Relaxed point defects in Mg2SeS (P-4m2)

Each is one defect in a periodic cell, named by the atoms that it adds and removes. Nearby atoms may have rearranged, and its site needn't be the most stable one. Unless it was free, the lattice is the bulk crystal's, which may come from another functional.

One interstitial P atom (Mg24PS12Se12, charge -3), loosely relaxed in r2SCAN:
49
Lattice="-4.1056 -8.2113 -5.7972 4.1056 -8.2113 5.7972 -8.2113 4.1056 5.7972" pbc="T T T"
Mg -3.76 -6.481 -4.253
S -5.983 -6.287 -3.008
S -2.004 -10.702 -2.483
S -2.005 -5.693 -2.549
Mg -2.032 -8.187 -1.832
Mg -5.742 -4.145 -1.809
Mg -6.124 -8.188 -1.463
Mg -2.06 -12.697 -1.296
Mg -1.917 -3.704 -1.34
Se -7.725 -4.118 -0.425
Se -8.206 -8.173 0.042
Se -4.04 -8.222 0.004
Se 0.057 -12.529 0.094
Se -3.995 -3.986 0.095
Se 0.1 -3.913 0.165
Mg -0.023 -10.283 1.267
Mg -0.118 -6.101 1.403
Mg -4.158 -6.132 1.473
Mg -8.457 -5.939 1.525
P -10.188 -4.125 1.455
Mg -8.453 -2.291 1.511
Mg -4.129 -10.283 1.559
Mg -4.11 -1.974 1.608
Mg 0.313 -1.768 1.643
S -1.958 -10.202 2.759
S 1.912 -6.213 2.761
S -6.186 -10.307 2.942
S -2.105 -6.159 2.896
S -6.213 -6.146 2.853
S -6.218 -2.028 2.885
S -1.994 -2.007 2.927
Mg 1.699 -8.223 4.067
Mg -6.228 -8.21 4.238
Mg -6.175 -4.089 4.21
Mg -2.169 -8.25 4.271
Mg -2.018 -4.076 4.256
Mg -6.185 -0.016 4.326
Mg -6.163 -12.34 4.668
Se 3.646 -8.267 5.47
Se -8.248 -4.051 5.678
Se -4.188 -8.259 5.805
Se -0.174 -8.169 5.833
Se -4.103 -4.103 5.764
Se -0.073 -4.203 5.933
Mg -4.089 -6.174 7.327
Mg -4.131 -2.05 7.35
Mg 0.002 -6.194 7.503
S -6.259 -6.094 8.508
S -2.091 -6.157 8.794

One interstitial P atom (Mg24PS12Se12, charge -1), relaxed in r2SCAN:
49
Lattice="-4.1056 -8.2113 -5.7972 4.1056 -8.2113 5.7972 -8.2113 4.1056 5.7972" pbc="T T T"
S -6.34 -6.217 -2.954
P -3.089 -6.179 -2.585
Mg -2.107 -12.275 -1.618
Mg -5.988 -4.221 -1.565
Mg -2.082 -4.185 -1.464
Mg -6.087 -8.145 -1.432
Mg -2.121 -8.135 -1.415
Se -8.147 -4.163 -0.143
Se -8.23 -8.178 0.021
Se -0.017 -8.262 0.119
Se -0.003 -4.006 0.118
Se -4.152 -8.271 0.247
Se -4.113 -3.992 0.169
Mg -0.317 -14.402 1.23
Mg -7.762 -2.067 1.224
Mg 0.016 -10.384 1.513
Mg -8.228 -6.103 1.524
Mg -0.015 -6.128 1.501
Mg -4.108 -10.366 1.614
Mg -4.117 -6.104 1.576
Mg -3.927 -1.939 1.586
Mg 0.051 -1.932 1.584
S -2.008 -10.357 2.905
S -6.205 -10.324 2.887
S -10.239 -6.066 2.932
S -6.198 -6.101 2.911
S -2.036 -6.113 2.907
S -5.93 -1.996 2.916
S -1.945 -1.978 2.998
S -9.129 -2.039 3.128
Mg 2.019 -8.267 4.135
Mg -6.163 -12.37 4.229
Mg -6.174 -8.22 4.167
Mg -2.011 -8.225 4.151
Mg -2.078 -4.074 4.288
Mg -6.255 -4.036 4.271
Mg -6.226 0.001 4.307
Se -8.251 -8.199 5.635
Se -4.077 -8.198 5.628
Se 0.01 -8.211 5.718
Se -4.153 -4.123 5.784
Se -0.009 -4.125 5.784
Mg -4.164 -6.222 7.263
Mg -0.125 -6.194 7.271
Mg -4.129 -2.053 7.28
S -6.166 -6.258 8.67
S -2.137 -6.204 8.652
S -6.174 -2.047 8.661
Se -4.159 -4.177 11.44

One interstitial P atom (Mg24PS12Se12, charge +1), relaxed in r2SCAN:
49
Lattice="-4.1056 -8.2113 -5.7972 4.1056 -8.2113 5.7972 -8.2113 4.1056 5.7972" pbc="T T T"
S -5.98 -5.898 -2.97
P -5.081 -7.755 -2.37
Mg -2.082 -8.106 -1.676
Mg -1.974 -4.007 -1.594
Mg -2.031 -12.281 -1.535
Mg -6.14 -3.932 -1.469
Se -4.219 -8.099 -0.126
Se -4.052 -4.125 -0.113
Se -4.077 -12.355 0.022
Se -8.178 -4.05 0.009
Mg 0.242 -14.336 1.448
Mg 0.025 -10.23 1.436
Mg -0.005 -6.158 1.437
Mg -4.141 -10.309 1.516
Mg -4.108 -6.053 1.518
Mg -4.069 -2.163 1.469
Mg -8.068 -1.969 1.502
Mg 0.024 -2.033 1.524
Mg -8.17 -6.084 1.563
S -2.059 -10.245 2.802
S -2.053 -6.377 2.802
S -2.055 -2.636 2.775
S -10.087 -1.925 2.846
S -6.145 -10.215 2.896
S -10.252 -6.126 2.893
S -6.107 -6.09 2.899
S 1.959 -6.142 2.935
S -6.043 -2.016 2.905
Mg -6.125 -12.28 4.277
Mg -1.995 -8.295 4.285
Mg 2.05 -8.19 4.274
Mg -6.087 -8.146 4.262
Mg -2.01 -4.499 4.307
Mg -6.127 -4.052 4.293
Mg -6.163 0.031 4.272
Mg -2.504 -1.115 4.546
Se -8.156 -8.184 5.729
Se -8.246 -4.085 5.701
Se -8.197 -12.3 5.76
Se -4.034 -8.129 5.788
Se -4.032 -3.998 5.809
Se -8.192 0.037 5.768
Se 0.048 -8.253 5.856
Se -4.204 0.004 5.925
Mg 0.02 -6.197 7.35
Mg -4.061 -6.086 7.33
Mg -4.188 -2.031 7.469
S -6.149 -6.076 8.633
S -2.003 -6.124 8.713

One interstitial P atom (Mg24PS12Se12, charge +3), relaxed in r2SCAN:
49
Lattice="-4.1056 -8.2113 -5.7972 4.1056 -8.2113 5.7972 -8.2113 4.1056 5.7972" pbc="T T T"
S -2.043 -10.321 -2.849
S -6.336 -6.252 -2.826
Mg -6.228 -4.151 -1.706
Mg -2.089 -12.365 -1.47
Mg -2.019 -8.329 -1.492
Mg -2.169 -3.988 -1.459
Mg -6.175 -8.237 -1.356
Se -0.014 -8.177 0.019
Se -4.05 -8.106 0.021
Se -0.111 -4.149 -0.015
Se -4.327 -3.976 0.037
Se -0.098 -0.07 0.044
Se -4.065 -12.361 0.137
Se -0.025 -12.316 0.094
Se -8.251 -8.182 0.111
Se -8.299 -3.876 0.203
Mg -6.418 -2.02 0.702
Mg -0.313 -14.429 1.501
Mg -4.179 -10.212 1.494
Mg -0.105 -10.206 1.534
Mg -4.157 -6.086 1.547
Mg 0.061 -2.137 1.548
Mg -0.038 -6.144 1.558
Mg -8.215 -6.194 1.675
Mg -3.766 -2.084 1.812
S -10.319 -2.055 2.743
S -6.187 -10.238 2.931
S -2.115 -6.046 2.918
S -2.167 -10.226 2.958
S 1.888 -10.235 2.961
S 1.975 -6.196 2.977
S -6.151 -6.127 2.961
S -5.896 -2.075 3.023
S -1.819 -2.068 3.107
Mg -2.058 -8.099 4.094
Mg -6.316 -12.298 4.235
Mg -6.295 -8.18 4.225
Mg 1.902 -8.219 4.35
Mg -6.124 -4.115 4.377
Mg -6.189 -0.032 4.365
Mg -2.011 -4.117 4.45
Se -0.249 -8.347 5.908
Se -4.093 -4.193 5.921
Se -4.217 -8.394 6.029
P -5.665 -10.222 6.487
Mg -0.176 -6.209 7.385
Mg -4.188 -2.079 7.386
Mg -4.227 -6.116 7.552
S -2.145 -6.186 8.814

One interstitial P atom (Mg24PS12Se12, atomic moments summing to 0.5 μB), loosely relaxed in r2SCAN:
49
Lattice="-4.1056 -8.2113 -5.7972 4.1056 -8.2113 5.7972 -8.2113 4.1056 5.7972" pbc="T T T"
S -6.382 -6.222 -2.919
P -3.111 -6.322 -2.663
Mg -2.106 -12.26 -1.622
Mg -6.114 -4.197 -1.553
Mg -6.118 -8.214 -1.461
Mg -1.942 -4.033 -1.477
Mg -2.11 -8.245 -1.347
Se -8.186 -4.12 -0.058
Se -8.206 -8.186 0.03
Se -4.056 -4.146 -0.005
Se 0.016 -8.224 0.099
Se -4.165 -8.321 0.211
Mg -0.499 -14.247 1.19
Mg -7.801 -2 1.256
Mg 0.004 -10.309 1.531
Mg -8.207 -6.12 1.533
Mg 0.011 -6.113 1.512
Mg -3.951 -2.067 1.508
Mg -4.12 -10.399 1.609
Mg -4.098 -6.173 1.561
Mg 0.042 -1.931 1.573
S -2.027 -10.35 2.907
S -6.195 -10.322 2.91
S -10.242 -6.065 2.912
S -6.164 -6.111 2.893
S -2.026 -6.131 2.885
S -5.959 -2.039 2.882
S -1.977 -2.035 2.945
S -9.244 -1.99 3.195
Mg -6.154 -8.217 4.172
Mg -2.011 -8.224 4.161
Mg 2.035 -8.221 4.185
Mg -6.179 -12.346 4.272
Mg -6.198 -4.075 4.278
Mg -2.051 -4.103 4.283
Mg -6.142 -0.008 4.288
Se -8.241 -8.104 5.634
Se 0.002 -8.266 5.734
Se -4.075 -8.16 5.653
Se 4.056 -8.189 5.735
Se 0.01 -4.167 5.79
Se -4.118 -4.097 5.78
Se -8.136 0.107 5.893
Mg -4.134 -6.17 7.263
Mg -0.162 -6.235 7.276
Mg -4.112 -2.052 7.301
S -6.151 -6.189 8.661
S -2.143 -6.186 8.694
S -6.157 -2.034 8.678

One interstitial P atom (Mg24PS12Se12, charge +2, atomic moments summing to 0.5 μB), loosely relaxed in r2SCAN:
49
Lattice="-4.1056 -8.2113 -5.7972 4.1056 -8.2113 5.7972 -8.2113 4.1056 5.7972" pbc="T T T"
S -2.035 -10.267 -2.871
S -6.287 -6.289 -2.901
S -2.282 -6.104 -2.864
Mg -6.186 -4.222 -1.706
Mg -2.119 -12.315 -1.489
Mg -2.055 -8.282 -1.467
Mg -6.164 -8.238 -1.393
Mg -2.16 -3.973 -1.421
Se -0.026 -8.176 0.03
Se -8.181 -4.129 0.022
Se -0.072 -4.123 -0.005
Se -0.114 -0.067 0.005
Se -4.102 -12.35 0.116
Se -0.087 -12.278 0.061
Se -8.241 -8.22 0.082
Se -4.083 -8.149 0.061
Se -4.297 -3.991 0.058
Mg -6.602 -2.086 0.703
Mg -0.238 -14.407 1.435
Mg -4.19 -10.241 1.544
Mg -0.112 -10.215 1.547
Mg -0.039 -6.132 1.549
Mg 0.06 -2.096 1.539
Mg -8.183 -6.214 1.634
Mg -4.17 -6.102 1.562
Mg -3.821 -2.063 1.768
S 1.909 -10.237 2.944
S -2.109 -6.056 2.91
S -6.208 -10.245 2.951
S -2.162 -10.245 2.989
S -6.155 -6.164 2.987
S 1.965 -6.168 2.974
S -5.94 -2.076 3
S -1.855 -2.074 3.065
Mg -2.107 -8.097 4.142
Mg -6.257 -12.28 4.304
Mg -6.278 -8.222 4.31
Mg 1.894 -8.214 4.332
Mg -6.178 -0.012 4.337
Mg -6.15 -4.125 4.359
Mg -2.042 -4.109 4.424
Se -0.234 -8.339 5.887
Se -4.164 -8.232 5.941
Se -4.117 -4.152 5.902
P -5.438 -10.236 6.769
Mg -0.153 -6.21 7.368
Mg -4.184 -2.071 7.397
Mg -4.189 -6.093 7.524
S -2.122 -6.158 8.806
